Relaxed structures: Si0.78125Ge0.125Sn0.09375/Si0.71875Ge0.1875Sn0.09375 on Si0.875Sn0.125(001)

Each layer is strained to the substrate's lattice, and an alloy is one quasirandom cell.

Bulk Si0.78125Ge0.125Sn0.09375, strained in its (001) plane (4 Ge, 25 Si and 3 Sn atoms), relaxed in r2SCAN+rVV10:
32
Lattice="7.8758 0 0 0 7.8758 0 0 0 11.0904" pbc="T T T"
Si 4.105 0.018 0.584
Si 7.713 0.013 0.594
Ge 3.979 3.934 0.686
Si 7.83 3.94 0.694
Sn 1.973 7.796 1.936
Si 1.945 4.016 1.986
Si 5.909 0.024 2.096
Si 5.926 3.92 2.125
Si 5.89 5.912 3.448
Si 5.91 1.966 3.468
Ge 1.99 5.808 3.537
Sn 1.955 2.059 3.57
Si 4.089 1.953 4.926
Si 3.983 5.909 4.874
Ge 7.832 5.89 4.904
Si 7.713 1.974 4.956
Si 3.982 0.001 6.245
Si 7.835 0.025 6.269
Ge 4 3.929 6.269
Si 7.821 3.903 6.291
Si 1.971 0.118 7.526
Si 1.95 3.821 7.558
Si 5.932 3.945 7.681
Si 5.909 7.865 7.659
Si 1.966 1.96 9.005
Si 5.912 1.983 8.988
Sn 1.958 5.918 9.016
Si 5.914 5.892 8.986
Si 3.966 1.968 10.336
Si 7.848 1.987 10.366
Si 4.091 5.917 10.419
Si 7.717 5.896 10.449

Bulk Si0.71875Ge0.1875Sn0.09375, strained in its (001) plane (6 Ge, 23 Si and 3 Sn atoms), relaxed in r2SCAN+rVV10:
32
Lattice="7.8758 0 0 0 7.8758 0 0 0 11.1378" pbc="T T T"
Si 3.983 0.003 0.743
Si 3.918 3.931 0.73
Sn 0.031 4.037 0.769
Si 7.828 7.78 0.797
Si 5.893 0.008 2.111
Ge 1.982 7.853 2.126
Si 2.098 3.946 2.227
Ge 5.789 3.916 2.208
Si 5.892 1.903 3.511
Si 1.987 1.969 3.536
Ge 5.877 5.967 3.531
Si 2.003 5.895 3.559
Si 3.96 1.927 4.879
Si 7.855 1.95 4.852
Si 0.005 5.921 4.879
Si 3.933 5.938 4.898
Si 4.05 3.95 6.144
Si 7.755 3.931 6.163
Si 3.937 7.857 6.242
Si 0.002 0.007 6.259
Si 2.003 0.006 7.582
Sn 1.975 3.939 7.61
Si 5.888 3.965 7.604
Si 5.873 7.866 7.591
Si 5.794 1.966 8.888
Si 2.094 1.833 8.996
Si 5.904 5.933 8.994
Ge 1.957 6.05 9.103
Sn 7.856 1.845 10.342
Si 7.821 6.045 10.388
Ge 3.965 1.948 10.457
Ge 3.981 5.925 10.487

A superlattice of the two layers (16 Ge, 71 Si and 9 Sn atoms), relaxed in r2SCAN:
96
Lattice="7.8758 0 0 0 7.8758 0 0 0 33.3423" pbc="T T T"
Si 4.079 0.005 0.635
Si 7.742 7.861 0.554
Ge 3.962 3.94 0.695
Si 7.857 3.958 0.685
Si 1.946 4.005 2.009
Sn 1.951 7.806 1.975
Si 5.934 3.942 2.104
Si 5.932 7.867 2.071
Si 5.925 1.96 3.43
Ge 1.99 5.802 3.55
Si 5.9 5.908 3.454
Sn 1.949 2.063 3.603
Si 4.109 1.947 4.912
Si 3.989 5.908 4.877
Ge 7.834 5.885 4.913
Si 7.698 1.972 4.959
Si 3.989 0.001 6.244
Si 7.831 0.024 6.272
Ge 4.009 3.922 6.266
Si 7.817 3.899 6.29
Si 1.971 0.118 7.524
Si 1.948 3.816 7.55
Si 5.939 3.945 7.682
Si 5.91 7.862 7.664
Si 1.959 1.961 9.001
Si 5.916 1.986 8.986
Sn 1.95 5.914 9.013
Si 5.919 5.887 8.987
Si 3.964 1.979 10.316
Si 7.845 1.982 10.375
Si 4.091 5.903 10.405
Si 7.712 5.9 10.464
Si 4.11 0.021 11.62
Si 7.704 0.016 11.712
Ge 3.976 3.928 11.78
Si 7.823 3.935 11.794
Sn 2.009 7.796 12.991
Si 1.941 4.018 13.079
Si 5.858 0.032 13.179
Si 5.919 3.907 13.232
Si 5.857 5.919 14.52
Sn 1.985 2.043 14.638
Si 5.866 1.951 14.594
Ge 2.018 5.825 14.609
Ge 7.827 5.994 15.895
Si 7.738 1.856 15.983
Si 3.985 5.881 16.005
Si 4.055 1.99 16.104
Sn 7.856 3.924 17.424
Si 3.97 3.953 17.43
Si 3.971 7.856 17.358
Si 7.836 7.873 17.37
Ge 1.97 0.003 18.746
Si 5.901 0.005 18.72
Si 2.087 3.937 18.851
Ge 5.797 3.934 18.933
Si 5.883 1.885 20.161
Si 1.996 1.975 20.182
Si 1.979 5.903 20.167
Ge 5.901 6.001 20.192
Si 3.958 1.922 21.532
Si 7.855 1.945 21.49
Si 0.017 5.932 21.534
Si 3.922 5.952 21.512
Si 7.756 3.931 22.799
Si 4.047 3.962 22.771
Si 0.007 0.013 22.906
Si 3.93 7.852 22.884
Si 2.001 0.007 24.221
Sn 1.976 3.942 24.249
Si 5.885 3.972 24.236
Si 5.872 7.865 24.229
Si 5.792 1.971 25.522
Si 2.092 1.83 25.63
Si 5.905 5.935 25.635
Ge 1.954 6.059 25.742
Sn 7.857 1.843 26.978
Si 7.82 6.053 27.03
Ge 3.959 1.941 27.088
Ge 3.978 5.934 27.126
Si 3.991 0.009 28.534
Si 3.901 3.927 28.48
Sn 0.062 4.04 28.535
Si 7.819 7.784 28.585
Si 5.895 0.009 29.926
Ge 5.787 3.902 29.908
Ge 1.981 7.854 29.904
Si 2.114 3.95 30.019
Si 1.99 1.964 31.319
Si 5.898 1.958 31.282
Ge 5.865 5.899 31.273
Si 2.017 5.905 31.352
Si 3.969 1.942 32.648
Si 7.856 1.999 32.634
Si 7.857 5.878 32.615
Si 3.962 5.938 32.689
